Relaxed structures: I4/mmm Ca2ZnN2(001) on Pm-3m BaSnO3(100)

5 cells of Ca2ZnN2(001) on 4 of BaSnO3(100), with [120] along [010]; the film is strained by +3.5% and +3.5% in the plane and −1.1% along its normal. The learned potential PET-MAD placed the film on the substrate, for up to three pairs of terminations. DFT then relaxed up to 6 Å on each side of the interface, with the rest of the substrate held and the rest of the film rigid, and the same atoms of each slab alone.

The interface (20 Ba, 40 Ca, 40 N, 60 O, 20 Sn and 20 Zn atoms), relaxed in r2SCAN+rVV10:
200
Lattice="8.2465 0 0 0 8.2465 0 0 0 57.6" pbc="T T F"
O 2.059 2.06 7.197
O 6.182 2.06 7.197
O 2.059 6.183 7.197
O 6.182 6.183 7.197
Ba 0.001 4.122 7.321
Ba 4.125 4.122 7.321
Ba 0.001 8.245 7.321
Ba 4.125 8.245 7.321
Sn 2.061 2.059 9.236
Sn 6.184 2.059 9.236
Sn 2.061 6.183 9.236
Sn 6.184 6.183 9.236
O 0 2.06 9.257
O 4.123 2.06 9.257
O 2.062 4.122 9.257
O 6.185 4.122 9.257
O 0 6.183 9.257
O 4.123 6.183 9.257
O 2.062 8.245 9.257
O 6.185 8.245 9.257
O 2.061 2.062 11.306
O 6.184 2.062 11.306
Ba 4.121 4.12 11.335
Ba 8.244 4.12 11.335
O 2.061 6.185 11.306
O 6.184 6.185 11.306
Ba 4.121 8.244 11.335
Ba 8.244 8.244 11.335
O 2.062 0 13.37
O 6.185 0 13.37
O 0 2.062 13.37
Sn 2.062 2.062 13.37
O 4.123 2.062 13.37
Sn 6.185 2.062 13.37
O 2.062 4.123 13.37
O 6.185 4.123 13.37
O 0 6.185 13.37
Sn 2.062 6.185 13.37
O 4.123 6.185 13.37
Sn 6.185 6.185 13.37
Ba 0 0 15.431
Ba 4.123 0 15.431
O 2.062 2.062 15.431
O 6.185 2.062 15.431
Ba 0 4.123 15.431
Ba 4.123 4.123 15.431
O 2.062 6.185 15.431
O 6.185 6.185 15.431
O 2.062 0 17.493
O 6.185 0 17.493
O 0 2.062 17.493
Sn 2.062 2.062 17.493
O 4.123 2.062 17.493
Sn 6.185 2.062 17.493
O 2.062 4.123 17.493
O 6.185 4.123 17.493
O 0 6.185 17.493
Sn 2.062 6.185 17.493
O 4.123 6.185 17.493
Sn 6.185 6.185 17.493
Ba 0 0 19.555
Ba 4.123 0 19.555
O 2.062 2.062 19.555
O 6.185 2.062 19.555
Ba 0 4.123 19.555
Ba 4.123 4.123 19.555
O 2.062 6.185 19.555
O 6.185 6.185 19.555
O 4.139 2.037 21.543
O 6.215 0.009 21.612
Sn 2.082 2.055 21.589
Sn 6.181 2.071 21.645
O 2.091 4.117 21.632
O 6.15 4.138 21.628
O 8.237 6.139 21.585
Sn 2.058 6.176 21.633
O 4.122 6.209 21.649
Sn 6.181 6.196 21.616
O 2.032 8.235 21.576
O 0.007 2.095 21.667
O 2.276 1.959 23.604
Ba 8.199 4.146 23.626
Ba 0.012 8.191 23.589
Ba 4.145 8.227 23.642
O 6.091 2.108 23.745
Ba 4.146 4.149 23.673
O 1.996 6.214 23.716
O 6.207 6.273 23.705
O 0.097 1.758 25.43
O 1.848 4.042 25.487
Sn 2.087 2.044 25.585
O 6.279 4.255 25.706
O 4.071 6.12 25.719
Sn 6.12 6.343 25.81
O 2.231 8.219 25.846
O 5.965 0.123 25.865
Sn 6.317 2.171 25.903
Sn 2.021 6.086 25.874
O 8.209 6.442 25.873
O 4.092 2.236 26.057
Ca 0.015 0.227 27.317
Ca 4.005 0.102 27.357
Ca 4.399 4.347 27.432
Ca 7.859 4.646 27.497
N 7.164 2.354 27.833
N 2.008 5.324 27.866
N 6.073 6.187 27.923
N 2.046 0.73 28.719
Ca 1.937 3.053 28.886
N 4.269 2.929 29.199
Zn 6.293 2.695 29.557
Zn 1.958 5.595 29.709
Zn 5.563 6.295 29.686
Zn 3.615 1.301 29.975
Zn 1.015 8.164 30.014
N 1.883 4.566 31.267
N 6.909 2.886 31.431
N 5.322 6.246 31.494
Ca 4.456 3.716 31.564
N 0.304 7.823 31.62
Ca 7.737 5.384 31.726
Ca 6.141 0.465 31.765
N 3.661 1.118 31.791
Ca 1.053 2.162 31.845
Ca 3.008 7.115 31.882
Ca 3.644 1.283 33.933
Ca 6.943 2.933 33.933
Ca 1.995 4.582 33.933
Ca 5.293 6.231 33.933
Ca 0.345 7.881 33.933
N 6.114 0.458 34.132
N 1.166 2.107 34.132
N 4.465 3.756 34.132
N 7.764 5.405 34.132
N 2.816 7.055 34.132
Zn 6.116 0.458 35.956
Zn 1.168 2.107 35.956
Zn 4.467 3.757 35.956
Zn 7.765 5.406 35.956
Zn 2.817 7.056 35.956
N 6.116 0.458 37.78
N 1.168 2.108 37.78
N 4.466 3.757 37.78
N 7.765 5.406 37.78
N 2.817 7.056 37.78
Ca 3.644 1.283 37.979
Ca 6.943 2.933 37.979
Ca 1.995 4.582 37.979
Ca 5.293 6.231 37.979
Ca 0.346 7.881 37.979
Ca 6.118 0.459 40.127
Ca 1.17 2.108 40.127
Ca 4.469 3.757 40.127
Ca 7.767 5.407 40.127
Ca 2.82 7.056 40.127
N 3.64 1.282 40.326
N 6.939 2.932 40.326
N 1.991 4.581 40.326
N 5.29 6.23 40.326
N 0.342 7.879 40.326
Zn 3.642 1.283 42.15
Zn 6.941 2.932 42.15
Zn 1.993 4.582 42.15
Zn 5.292 6.231 42.15
Zn 0.344 7.88 42.15
N 3.642 1.283 43.974
N 6.941 2.932 43.974
N 1.993 4.582 43.974
N 5.291 6.231 43.974
N 0.343 7.88 43.974
Ca 6.118 0.459 44.173
Ca 1.17 2.108 44.173
Ca 4.469 3.757 44.173
Ca 7.768 5.407 44.173
Ca 2.82 7.056 44.173
Ca 3.644 1.283 46.301
Ca 6.943 2.932 46.301
Ca 1.995 4.581 46.301
Ca 5.293 6.231 46.301
Ca 0.345 7.88 46.301
N 6.119 0.456 46.495
N 1.171 2.105 46.495
N 4.47 3.754 46.495
N 7.768 5.404 46.495
N 2.821 7.053 46.495
Zn 6.122 0.459 48.315
Zn 1.175 2.108 48.315
Zn 4.473 3.758 48.315
Zn 7.772 5.407 48.315
Zn 2.824 7.056 48.315
N 6.123 0.459 50.141
N 1.175 2.108 50.141
N 4.473 3.758 50.141
N 7.772 5.407 50.141
N 2.824 7.056 50.141
Ca 3.654 1.283 50.344
Ca 6.953 2.932 50.344
Ca 2.005 4.582 50.344
Ca 5.303 6.231 50.344
Ca 0.355 7.88 50.344

The strained slab of I4/mmm Ca2ZnN2(001) alone (40 Ca, 40 N and 20 Zn atoms), relaxed in r2SCAN+rVV10:
100
Lattice="8.2465 0 0 0 8.2465 0 0 0 35.84" pbc="T T F"
Ca 6.279 0.587 6.645
Ca 1.332 2.236 6.645
Ca 4.63 3.886 6.645
Ca 7.928 5.534 6.645
Ca 2.979 7.184 6.645
N 3.793 1.417 6.821
N 7.092 3.066 6.821
N 2.144 4.716 6.821
N 5.444 6.364 6.821
N 0.496 8.014 6.821
Zn 3.802 1.411 8.645
Zn 7.101 3.06 8.645
Zn 2.153 4.71 8.645
Zn 5.452 6.359 8.645
Zn 0.504 8.008 8.645
N 3.807 1.407 10.463
N 7.106 3.056 10.463
N 2.158 4.706 10.463
N 5.456 6.355 10.463
N 0.508 8.004 10.463
Ca 6.28 0.584 10.664
Ca 1.332 2.233 10.664
Ca 4.63 3.883 10.664
Ca 7.929 5.532 10.664
Ca 2.982 7.181 10.664
Ca 3.807 1.409 12.801
Ca 7.106 3.058 12.801
Ca 2.158 4.707 12.801
Ca 5.457 6.356 12.801
Ca 0.508 8.006 12.801
N 6.277 0.583 13.001
N 1.329 2.232 13.001
N 4.628 3.881 13.001
N 7.926 5.531 13.001
N 2.979 7.18 13.001
Zn 6.279 0.583 14.824
Zn 1.331 2.233 14.824
Zn 4.63 3.882 14.824
Zn 7.928 5.531 14.824
Zn 2.981 7.181 14.824
N 6.279 0.584 16.648
N 1.331 2.233 16.648
N 4.63 3.882 16.648
N 7.928 5.532 16.648
N 2.98 7.181 16.648
Ca 3.807 1.409 16.847
Ca 7.106 3.058 16.847
Ca 2.158 4.707 16.847
Ca 5.457 6.356 16.847
Ca 0.509 8.006 16.847
Ca 6.281 0.584 18.995
Ca 1.333 2.233 18.995
Ca 4.632 3.882 18.995
Ca 7.93 5.532 18.995
Ca 2.982 7.181 18.995
N 3.803 1.407 19.195
N 7.102 3.057 19.195
N 2.154 4.706 19.195
N 5.452 6.355 19.195
N 0.505 8.005 19.195
Zn 3.805 1.408 21.018
Zn 7.104 3.057 21.018
Zn 2.156 4.707 21.018
Zn 5.455 6.356 21.018
Zn 0.506 8.005 21.018
N 3.805 1.408 22.842
N 7.104 3.058 22.842
N 2.156 4.707 22.842
N 5.454 6.356 22.842
N 0.506 8.005 22.842
Ca 6.281 0.584 23.041
Ca 1.333 2.233 23.041
Ca 4.632 3.882 23.041
Ca 7.931 5.532 23.041
Ca 2.983 7.181 23.041
Ca 3.807 1.408 25.169
Ca 7.106 3.057 25.169
Ca 2.158 4.707 25.169
Ca 5.456 6.356 25.169
Ca 0.508 8.005 25.169
N 6.282 0.581 25.363
N 1.334 2.23 25.363
N 4.633 3.88 25.363
N 7.931 5.529 25.363
N 2.983 7.178 25.363
Zn 6.286 0.584 27.183
Zn 1.338 2.234 27.183
Zn 4.636 3.883 27.183
Zn 7.935 5.532 27.183
Zn 2.987 7.181 27.183
N 6.286 0.584 29.009
N 1.338 2.234 29.009
N 4.636 3.883 29.009
N 7.935 5.532 29.009
N 2.987 7.182 29.009
Ca 3.817 1.408 29.212
Ca 7.116 3.058 29.212
Ca 2.168 4.707 29.212
Ca 5.466 6.356 29.212
Ca 0.518 8.005 29.212

The interface (20 Ba, 40 Ca, 40 N, 60 O, 20 Sn and 20 Zn atoms), relaxed in r2SCAN+rVV10:
200
Lattice="8.2465 0 0 0 8.2465 0 0 0 57.6" pbc="T T F"
O 4.122 2.059 7.042
O 8.245 2.059 7.042
O 2.064 4.122 7.042
O 6.187 4.122 7.042
O 4.122 6.182 7.042
O 8.245 6.182 7.042
O 2.064 8.245 7.042
O 6.187 8.245 7.042
Sn 2.06 2.06 7.06
Sn 6.183 2.06 7.06
Sn 2.06 6.184 7.06
Sn 6.183 6.184 7.06
Ba 4.122 4.12 9.033
Ba 8.245 4.12 9.033
Ba 4.122 8.243 9.033
Ba 8.245 8.243 9.033
O 2.062 2.061 9.086
O 6.185 2.061 9.086
O 2.062 6.184 9.086
O 6.185 6.184 9.086
O 0.001 2.061 11.143
Sn 2.062 2.06 11.148
O 4.124 2.061 11.143
Sn 6.186 2.06 11.148
O 2.064 4.122 11.143
O 6.187 4.122 11.143
O 0.001 6.184 11.143
Sn 2.062 6.183 11.148
O 4.124 6.184 11.143
Sn 6.186 6.183 11.148
O 2.064 8.245 11.143
O 6.187 8.245 11.143
Ba 0 0 13.203
Ba 4.123 0 13.203
O 2.062 2.062 13.203
O 6.185 2.062 13.203
Ba 0 4.123 13.203
Ba 4.123 4.123 13.203
O 2.062 6.185 13.203
O 6.185 6.185 13.203
O 2.062 0 15.265
O 6.185 0 15.265
O 0 2.062 15.265
Sn 2.062 2.062 15.265
O 4.123 2.062 15.265
Sn 6.185 2.062 15.265
O 2.062 4.123 15.265
O 6.185 4.123 15.265
O 0 6.185 15.265
Sn 2.062 6.185 15.265
O 4.123 6.185 15.265
Sn 6.185 6.185 15.265
Ba 0 0 17.326
Ba 4.123 0 17.326
O 2.062 2.062 17.326
O 6.185 2.062 17.326
Ba 0 4.123 17.326
Ba 4.123 4.123 17.326
O 2.062 6.185 17.326
O 6.185 6.185 17.326
O 2.062 0 19.388
O 6.185 0 19.388
O 0 2.062 19.388
Sn 2.062 2.062 19.388
O 4.123 2.062 19.388
Sn 6.185 2.062 19.388
O 2.062 4.123 19.388
O 6.185 4.123 19.388
O 0 6.185 19.388
Sn 2.062 6.185 19.388
O 4.123 6.185 19.388
Sn 6.185 6.185 19.388
Ba -0.001 0.001 21.434
Ba 4.123 0.001 21.409
Ba -0.001 4.124 21.425
Ba 4.123 4.124 21.434
O 2.031 2.08 21.451
O 6.202 2.093 21.452
O 2.044 6.155 21.451
O 6.215 6.168 21.451
O 6.209 0.014 23.444
O 4.11 2.088 23.444
O 4.135 6.16 23.444
O 2.036 8.235 23.444
Sn 2.05 2.052 23.516
Sn 6.173 2.073 23.516
Sn 2.071 6.176 23.516
Sn 6.194 6.197 23.516
O 8.234 2.087 23.573
O 2.036 4.113 23.573
O 6.209 4.136 23.573
O 0.011 6.163 23.574
Ba 4.122 0.002 25.313
Ba 8.245 0 25.549
Ba 0 4.123 25.464
Ba 4.122 4.126 25.549
O 2.087 1.94 25.564
O 6.06 2.036 25.564
O 2.184 6.214 25.563
O 6.156 6.311 25.563
Ca 2.021 1.599 27.79
Ca 5.714 2.102 27.789
Ca 2.525 6.152 27.79
Ca 6.217 6.657 27.789
N 4.119 0.005 28.093
N 7.951 1.758 28.226
N 2.366 3.837 28.225
N 5.869 4.42 28.225
N 0.287 6.501 28.223
Ca 8.241 4.13 28.669
Zn 4.116 0.006 29.926
Zn 7.673 1.509 30.007
Zn 2.613 3.562 30.006
Zn 5.617 4.695 30.006
Zn 0.559 6.752 30.005
N 4.114 0.007 31.756
N 7.417 1.627 31.808
N 2.492 3.31 31.807
N 5.733 4.949 31.807
N 0.809 6.633 31.807
Ca 1.674 0.84 31.986
Ca 4.947 2.447 31.986
Ca 3.28 5.813 31.985
Ca 6.554 7.42 31.985
Ca 8.237 4.13 32.051
Ca 4.114 0.007 34.138
Ca 7.413 1.656 34.138
Ca 2.465 3.306 34.138
Ca 5.764 4.955 34.138
Ca 0.816 6.604 34.138
N 1.637 0.83 34.337
N 4.935 2.48 34.337
N 8.234 4.129 34.337
N 3.286 5.778 34.337
N 6.585 7.428 34.337
Zn 1.639 0.831 36.161
Zn 4.937 2.481 36.161
Zn 8.236 4.13 36.161
Zn 3.288 5.779 36.161
Zn 6.587 7.428 36.161
N 1.638 0.831 37.985
N 4.937 2.481 37.985
N 8.236 4.13 37.985
N 3.288 5.779 37.985
N 6.586 7.428 37.985
Ca 4.115 0.007 38.184
Ca 7.413 1.656 38.184
Ca 2.465 3.306 38.184
Ca 5.764 4.955 38.184
Ca 0.816 6.604 38.184
Ca 1.641 0.832 40.332
Ca 4.939 2.481 40.332
Ca 8.238 4.13 40.332
Ca 3.29 5.779 40.332
Ca 6.589 7.429 40.332
N 4.111 0.006 40.531
N 7.409 1.655 40.531
N 2.461 3.304 40.531
N 5.76 4.954 40.531
N 0.812 6.603 40.531
Zn 4.112 0.006 42.355
Zn 7.411 1.656 42.355
Zn 2.463 3.305 42.355
Zn 5.762 4.954 42.355
Zn 0.814 6.604 42.355
N 4.112 0.007 44.179
N 7.411 1.656 44.179
N 2.463 3.305 44.179
N 5.762 4.955 44.179
N 0.814 6.604 44.179
Ca 1.641 0.832 44.378
Ca 4.939 2.481 44.378
Ca 8.238 4.13 44.378
Ca 3.29 5.78 44.378
Ca 6.589 7.429 44.378
Ca 4.114 0.006 46.506
Ca 7.413 1.656 46.506
Ca 2.465 3.305 46.506
Ca 5.764 4.954 46.506
Ca 0.816 6.604 46.506
N 1.641 0.829 46.7
N 4.94 2.478 46.7
N 8.239 4.127 46.7
N 3.291 5.777 46.7
N 6.59 7.426 46.7
Zn 1.645 0.832 48.52
Zn 4.944 2.481 48.52
Zn 8.242 4.131 48.52
Zn 3.294 5.78 48.52
Zn 6.593 7.429 48.52
N 1.645 0.832 50.346
N 4.944 2.481 50.346
N 8.242 4.131 50.346
N 3.294 5.78 50.346
N 6.593 7.429 50.346
Ca 4.124 0.007 50.548
Ca 7.423 1.656 50.548
Ca 2.475 3.305 50.548
Ca 5.774 4.955 50.548
Ca 0.826 6.604 50.548
